Relaxed structures from a DFT study of SiFI2 adsorbed on Si-terminated IrSi(011) (axes b < a < c)

They can include metastable forms and reference structures, such as a clean host or a free molecule. Learned potentials proposed many of the starting structures, and made any amorphous part.

A slab (FI2Ir48Si49), relaxed in rev-vdW-DF2 with the first 48 atoms held:
100
Lattice="13.176 0 0 -5.5698 11.9409 0 0 0 22.5" pbc="T T F"
Si 6.923 2.416 6
Si -0.296 2.818 6
Si 2.237 5.401 6
Si 8.194 5.803 6
Si -2.449 8.386 6
Si 3.507 8.788 6
Si 6.04 11.371 6
Si -1.179 11.774 6
Ir 0.398 0.6 6.788
Ir 4.62 2.107 6.788
Ir 8.888 3.585 6.788
Ir -0.066 5.092 6.788
Ir 4.201 6.571 6.788
Ir 8.423 8.078 6.788
Ir -0.485 9.556 6.788
Ir 3.737 11.063 6.788
Ir 6.696 0.194 7.05
Ir 10.963 1.672 7.05
Ir 2.009 3.179 7.05
Ir 6.277 4.657 7.05
Ir -2.677 6.164 7.05
Ir 1.59 7.643 7.05
Ir 5.812 9.15 7.05
Ir -3.096 10.628 7.05
Si 2.703 0.961 7.837
Si 8.66 1.364 7.837
Si 11.193 3.947 7.837
Si 3.973 4.349 7.837
Si 6.506 6.932 7.837
Si -0.713 7.334 7.837
Si 1.82 9.917 7.837
Si 7.777 10.319 7.837
Si 12.434 0.724 8.916
Si 5.215 1.126 8.916
Si 7.747 3.709 8.916
Si 0.528 4.111 8.916
Si 3.061 6.694 8.916
Si 9.018 7.096 8.916
Si -1.625 9.68 8.916
Si 4.331 10.082 8.916
Ir 10.131 0.415 9.704
Ir 1.222 1.894 9.704
Ir 5.444 3.401 9.704
Ir 9.712 4.879 9.704
Ir 0.758 6.386 9.704
Ir 5.025 7.864 9.704
Ir -3.929 9.371 9.704
Ir 0.339 10.849 9.704
Ir 7.527 1.505 9.915
Ir -1.375 2.979 9.913
Ir 2.835 4.485 9.906
Ir 7.11 5.96 9.907
Ir -1.847 7.477 9.913
Ir 2.435 8.956 9.917
Ir -2.254 11.933 9.902
Ir 6.64 10.448 9.981
Si 3.514 2.275 10.749
Si -1.174 5.26 10.742
Si 4.82 5.635 10.734
Si 7.33 8.228 10.744
Si 0.137 8.624 10.744
Si 2.629 11.233 10.748
Si -4.526 11.606 10.732
Si 9.508 2.656 10.752
Si 0.126 2.162 11.889
Si 6.153 2.504 11.885
Si 8.604 5.152 11.88
Si 1.458 5.497 11.88
Si 3.952 8.141 11.885
Si -3.227 8.498 11.883
Si -0.749 11.114 11.878
Si 5.258 11.48 11.869
Ir 6.864 0.296 12.601
Ir 10.997 1.869 12.599
Ir 2.174 3.292 12.604
Ir 6.306 4.838 12.586
Ir -2.529 6.285 12.586
Ir 1.626 7.835 12.584
Ir -3.045 10.832 12.577
Ir 4.211 1.359 12.809
Ir 8.389 2.902 12.817
Ir -0.485 4.354 12.809
Ir 3.703 5.884 12.78
Ir 7.995 7.358 12.816
Ir -0.987 8.865 12.81
Ir 5.939 9.321 12.824
Ir 3.311 10.326 12.839
Ir 7.51 11.841 12.767
Si 9.109 0.675 13.418
Si 1.867 1.066 13.412
Si 4.429 3.64 13.411
Si 10.361 4.069 13.416
Si -0.263 6.634 13.411
Si 0.983 10.023 13.427
Si 5.689 6.981 13.466
Si 8.307 9.628 13.508
Si 5.625 9.604 15.052
F 4.94 10.802 15.88
I 4.736 7.496 16.229
I 8.018 9.682 16.243

A slab (FI2Ir48Si49), relaxed in rev-vdW-DF2 with the first 48 atoms held:
100
Lattice="13.176 0 0 -5.5698 11.9409 0 0 0 22.5" pbc="T T F"
Si 6.923 2.416 6
Si -0.296 2.818 6
Si 2.237 5.401 6
Si 8.194 5.803 6
Si -2.449 8.386 6
Si 3.507 8.788 6
Si 6.04 11.371 6
Si -1.179 11.774 6
Ir 0.398 0.6 6.788
Ir 4.62 2.107 6.788
Ir 8.888 3.585 6.788
Ir -0.066 5.092 6.788
Ir 4.201 6.571 6.788
Ir 8.423 8.078 6.788
Ir -0.485 9.556 6.788
Ir 3.737 11.063 6.788
Ir 6.696 0.194 7.05
Ir 10.963 1.672 7.05
Ir 2.009 3.179 7.05
Ir 6.277 4.657 7.05
Ir -2.677 6.164 7.05
Ir 1.59 7.643 7.05
Ir 5.812 9.15 7.05
Ir -3.096 10.628 7.05
Si 2.703 0.961 7.837
Si 8.66 1.364 7.837
Si 11.193 3.947 7.837
Si 3.973 4.349 7.837
Si 6.506 6.932 7.837
Si -0.713 7.334 7.837
Si 1.82 9.917 7.837
Si 7.777 10.319 7.837
Si 12.434 0.724 8.916
Si 5.215 1.126 8.916
Si 7.747 3.709 8.916
Si 0.528 4.111 8.916
Si 3.061 6.694 8.916
Si 9.018 7.096 8.916
Si -1.625 9.68 8.916
Si 4.331 10.082 8.916
Ir 10.131 0.415 9.704
Ir 1.222 1.894 9.704
Ir 5.444 3.401 9.704
Ir 9.712 4.879 9.704
Ir 0.758 6.386 9.704
Ir 5.025 7.864 9.704
Ir -3.929 9.371 9.704
Ir 0.339 10.849 9.704
Ir 7.539 1.524 9.945
Ir -1.37 2.979 9.901
Ir 2.836 4.488 9.909
Ir 7.11 5.959 9.894
Ir -1.848 7.475 9.914
Ir 2.428 8.95 9.913
Ir 6.639 10.458 9.914
Ir -2.261 11.925 9.905
Si 3.502 2.272 10.727
Si 9.522 2.66 10.719
Si -1.17 5.255 10.733
Si 4.814 5.639 10.739
Si 7.314 8.238 10.738
Si 0.134 8.624 10.738
Si -4.556 11.607 10.738
Si 2.615 11.23 10.762
Si 0.091 2.126 11.877
Si 6.103 2.474 11.869
Si 8.58 5.096 11.869
Si 1.452 5.465 11.882
Si 3.908 8.094 11.886
Si -3.241 8.455 11.882
Si -0.766 11.079 11.88
Si 5.225 11.431 11.89
Ir 10.932 1.838 12.538
Ir 6.28 4.831 12.55
Ir 6.837 0.257 12.615
Ir 2.157 3.245 12.589
Ir -2.543 6.221 12.574
Ir 1.599 7.809 12.581
Ir 5.957 9.222 12.59
Ir -3.09 10.8 12.58
Ir 4.188 1.325 12.757
Ir -0.489 4.319 12.792
Ir 3.675 5.84 12.804
Ir 7.999 7.299 12.79
Ir -1.009 8.834 12.793
Ir 3.31 10.284 12.807
Ir 7.467 11.826 12.788
Ir 8.299 2.826 12.918
Si 1.844 1.044 13.416
Si 10.367 4.004 13.38
Si -0.285 6.6 13.398
Si 5.661 7 13.417
Si 8.21 9.585 13.4
Si 0.968 9.997 13.434
Si 4.403 3.61 13.475
Si 9.108 0.606 13.558
Si 7.672 3.001 15.106
I 5.208 2.918 16.073
F 8.204 4.167 16.088
I 8.84 0.887 16.325

A slab (FI2Ir48Si49), relaxed in rev-vdW-DF2 with the first 48 atoms held:
100
Lattice="13.176 0 0 -5.5698 11.9409 0 0 0 22.5" pbc="T T F"
Si 6.923 2.416 6
Si -0.296 2.818 6
Si 2.237 5.401 6
Si 8.194 5.803 6
Si -2.449 8.386 6
Si 3.507 8.788 6
Si 6.04 11.371 6
Si -1.179 11.774 6
Ir 0.398 0.6 6.788
Ir 4.62 2.107 6.788
Ir 8.888 3.585 6.788
Ir -0.066 5.092 6.788
Ir 4.201 6.571 6.788
Ir 8.423 8.078 6.788
Ir -0.485 9.556 6.788
Ir 3.737 11.063 6.788
Ir 6.696 0.194 7.05
Ir 10.963 1.672 7.05
Ir 2.009 3.179 7.05
Ir 6.277 4.657 7.05
Ir -2.677 6.164 7.05
Ir 1.59 7.643 7.05
Ir 5.812 9.15 7.05
Ir -3.096 10.628 7.05
Si 2.703 0.961 7.837
Si 8.66 1.364 7.837
Si 11.193 3.947 7.837
Si 3.973 4.349 7.837
Si 6.506 6.932 7.837
Si -0.713 7.334 7.837
Si 1.82 9.917 7.837
Si 7.777 10.319 7.837
Si 12.434 0.724 8.916
Si 5.215 1.126 8.916
Si 7.747 3.709 8.916
Si 0.528 4.111 8.916
Si 3.061 6.694 8.916
Si 9.018 7.096 8.916
Si -1.625 9.68 8.916
Si 4.331 10.082 8.916
Ir 10.131 0.415 9.704
Ir 1.222 1.894 9.704
Ir 5.444 3.401 9.704
Ir 9.712 4.879 9.704
Ir 0.758 6.386 9.704
Ir 5.025 7.864 9.704
Ir -3.929 9.371 9.704
Ir 0.339 10.849 9.704
Ir 7.522 1.502 9.907
Ir -1.379 2.975 9.911
Ir 2.84 4.491 9.913
Ir 7.119 5.959 9.905
Ir 2.43 8.946 9.912
Ir 6.645 10.464 9.912
Ir -2.26 11.933 9.908
Ir -1.848 7.464 9.98
Si 3.513 2.272 10.742
Si 9.511 2.649 10.74
Si -1.168 5.245 10.748
Si 4.824 5.638 10.745
Si 7.312 8.247 10.726
Si 0.155 8.626 10.741
Si 2.632 11.232 10.749
Si -4.551 11.609 10.762
Si 0.113 2.162 11.887
Si 6.147 2.518 11.881
Si 8.655 5.154 11.885
Si 1.472 5.504 11.869
Si 3.935 8.134 11.881
Si -3.232 8.51 11.875
Si -0.759 11.119 11.886
Si 5.275 11.466 11.889
Ir 6.863 0.313 12.6
Ir 10.995 1.859 12.601
Ir 2.155 3.295 12.587
Ir 6.316 4.854 12.584
Ir 1.643 7.845 12.601
Ir 5.983 9.25 12.587
Ir -3.059 10.836 12.603
Ir 4.203 1.371 12.809
Ir 8.394 2.904 12.783
Ir -0.505 4.369 12.829
Ir 3.703 5.882 12.81
Ir 7.988 7.334 12.779
Ir -0.972 8.872 12.79
Ir 3.328 10.321 12.812
Ir 7.504 11.845 12.834
Ir -2.554 6.358 12.863
Si 9.116 0.661 13.418
Si 1.87 1.08 13.426
Si 4.426 3.649 13.404
Si -0.185 6.633 13.41
Si 5.672 7.046 13.423
Si 0.988 10.036 13.415
Si 10.365 4.014 13.509
Si 8.229 9.617 13.466
Si -2.868 6.74 15.086
F -1.579 6.976 16.049
I 8.858 8.638 16.128
I 9.487 4.553 16.228

A slab (FI2Ir48Si49), relaxed in rev-vdW-DF2 with the first 48 atoms held:
100
Lattice="13.176 0 0 -5.5698 11.9409 0 0 0 22.5" pbc="T T F"
Si 6.923 2.416 6
Si -0.296 2.818 6
Si 2.237 5.401 6
Si 8.194 5.803 6
Si -2.449 8.386 6
Si 3.507 8.788 6
Si 6.04 11.371 6
Si -1.179 11.774 6
Ir 0.398 0.6 6.788
Ir 4.62 2.107 6.788
Ir 8.888 3.585 6.788
Ir -0.066 5.092 6.788
Ir 4.201 6.571 6.788
Ir 8.423 8.078 6.788
Ir -0.485 9.556 6.788
Ir 3.737 11.063 6.788
Ir 6.696 0.194 7.05
Ir 10.963 1.672 7.05
Ir 2.009 3.179 7.05
Ir 6.277 4.657 7.05
Ir -2.677 6.164 7.05
Ir 1.59 7.643 7.05
Ir 5.812 9.15 7.05
Ir -3.096 10.628 7.05
Si 2.703 0.961 7.837
Si 8.66 1.364 7.837
Si 11.193 3.947 7.837
Si 3.973 4.349 7.837
Si 6.506 6.932 7.837
Si -0.713 7.334 7.837
Si 1.82 9.917 7.837
Si 7.777 10.319 7.837
Si 12.434 0.724 8.916
Si 5.215 1.126 8.916
Si 7.747 3.709 8.916
Si 0.528 4.111 8.916
Si 3.061 6.694 8.916
Si 9.018 7.096 8.916
Si -1.625 9.68 8.916
Si 4.331 10.082 8.916
Ir 10.131 0.415 9.704
Ir 1.222 1.894 9.704
Ir 5.444 3.401 9.704
Ir 9.712 4.879 9.704
Ir 0.758 6.386 9.704
Ir 5.025 7.864 9.704
Ir -3.929 9.371 9.704
Ir 0.339 10.849 9.704
Ir 7.518 1.494 9.899
Ir 2.837 4.49 9.9
Ir 7.119 5.968 9.913
Ir -1.857 7.474 9.895
Ir 2.428 8.947 9.917
Ir -2.246 11.935 9.906
Ir 11.781 2.961 9.97
Ir 6.67 10.494 9.971
Si 3.52 2.275 10.737
Si 9.478 2.662 10.735
Si -1.189 5.271 10.731
Si 4.823 5.637 10.73
Si 0.129 8.618 10.741
Si 2.623 11.226 10.729
Si -4.503 11.612 10.696
Si 7.301 8.245 10.758
Si 0.095 2.11 11.863
Si 6.147 2.487 11.885
Si 8.638 5.1 11.91
Si 1.433 5.476 11.882
Si 3.914 8.098 11.888
Si -3.253 8.469 11.88
Si -0.808 11.079 11.888
Si 5.225 11.448 11.862
Ir 2.153 3.258 12.538
Ir 6.823 0.271 12.565
Ir 6.303 4.818 12.56
Ir -2.516 6.272 12.558
Ir 1.599 7.81 12.589
Ir 5.937 9.214 12.629
Ir -3.132 10.806 12.578
Ir 4.183 1.335 12.799
Ir 8.403 2.873 12.794
Ir -0.517 4.308 12.756
Ir 3.678 5.838 12.781
Ir 7.998 7.291 12.802
Ir -1.016 8.841 12.794
Ir 3.296 10.299 12.792
Ir 11.024 1.825 12.858
Ir 7.432 11.747 12.858
Si 9.037 0.629 13.411
Si 4.41 3.615 13.401
Si -0.281 6.583 13.416
Si 5.652 6.999 13.407
Si 0.956 9.999 13.406
Si 1.871 1.049 13.459
Si 8.212 9.55 13.471
Si 10.35 4.082 13.631
Si 12.066 0.895 14.692
F 11.271 0.206 15.912
I 0.884 1.868 16.038
I 9.998 4.414 16.084

A slab (FI2Ir48Si49), relaxed in rev-vdW-DF2 with the first 48 atoms held:
100
Lattice="13.176 0 0 -5.5698 11.9409 0 0 0 22.5" pbc="T T F"
Si 6.923 2.416 6
Si -0.296 2.818 6
Si 2.237 5.401 6
Si 8.194 5.803 6
Si -2.449 8.386 6
Si 3.507 8.788 6
Si 6.04 11.371 6
Si -1.179 11.774 6
Ir 0.398 0.6 6.788
Ir 4.62 2.107 6.788
Ir 8.888 3.585 6.788
Ir -0.066 5.092 6.788
Ir 4.201 6.571 6.788
Ir 8.423 8.078 6.788
Ir -0.485 9.556 6.788
Ir 3.737 11.063 6.788
Ir 6.696 0.194 7.05
Ir 10.963 1.672 7.05
Ir 2.009 3.179 7.05
Ir 6.277 4.657 7.05
Ir -2.677 6.164 7.05
Ir 1.59 7.643 7.05
Ir 5.812 9.15 7.05
Ir -3.096 10.628 7.05
Si 2.703 0.961 7.837
Si 8.66 1.364 7.837
Si 11.193 3.947 7.837
Si 3.973 4.349 7.837
Si 6.506 6.932 7.837
Si -0.713 7.334 7.837
Si 1.82 9.917 7.837
Si 7.777 10.319 7.837
Si 12.434 0.724 8.916
Si 5.215 1.126 8.916
Si 7.747 3.709 8.916
Si 0.528 4.111 8.916
Si 3.061 6.694 8.916
Si 9.018 7.096 8.916
Si -1.625 9.68 8.916
Si 4.331 10.082 8.916
Ir 10.131 0.415 9.704
Ir 1.222 1.894 9.704
Ir 5.444 3.401 9.704
Ir 9.712 4.879 9.704
Ir 0.758 6.386 9.704
Ir 5.025 7.864 9.704
Ir -3.929 9.371 9.704
Ir 0.339 10.849 9.704
Ir 7.534 1.502 9.916
Ir -1.373 2.985 9.907
Ir 2.841 4.493 9.918
Ir 7.112 5.958 9.904
Ir -1.845 7.476 9.914
Ir 2.429 8.952 9.909
Ir -2.27 11.928 9.919
Ir 6.635 10.44 9.963
Si 4.824 5.642 10.737
Si 7.34 8.23 10.73
Si 0.132 8.629 10.745
Si 3.516 2.273 10.752
Si 9.508 2.663 10.751
Si -1.173 5.261 10.753
Si 2.655 11.214 10.789
Si -4.561 11.615 10.799
Si 0.147 2.184 11.886
Si 6.168 2.524 11.877
Si 8.63 5.178 11.876
Si 1.469 5.525 11.88
Si 3.948 8.185 11.869
Si -3.195 8.528 11.865
Si -0.753 11.146 11.869
Si 5.305 11.501 11.865
Ir 6.882 0.318 12.603
Ir 11.007 1.913 12.58
Ir 2.193 3.322 12.611
Ir 6.327 4.86 12.588
Ir -2.505 6.316 12.603
Ir 1.642 7.873 12.575
Ir -3.031 10.859 12.649
Ir 4.231 1.388 12.823
Ir 8.401 2.934 12.829
Ir -0.464 4.378 12.828
Ir 3.717 5.914 12.799
Ir 8.016 7.374 12.813
Ir -0.971 8.887 12.826
Ir 5.947 9.325 12.848
Ir 3.347 10.365 12.937
Ir 7.536 11.904 12.902
Si 9.112 0.728 13.412
Si 1.919 1.12 13.441
Si 4.447 3.671 13.413
Si 10.375 4.105 13.42
Si -0.244 6.662 13.424
Si 5.709 7.013 13.393
Si 8.326 9.626 13.434
Si 0.978 10.068 13.405
Si 5.553 9.742 15.072
I 11.831 0.143 15.805
F 6.441 8.873 16.118
I 3.266 9.395 16.075
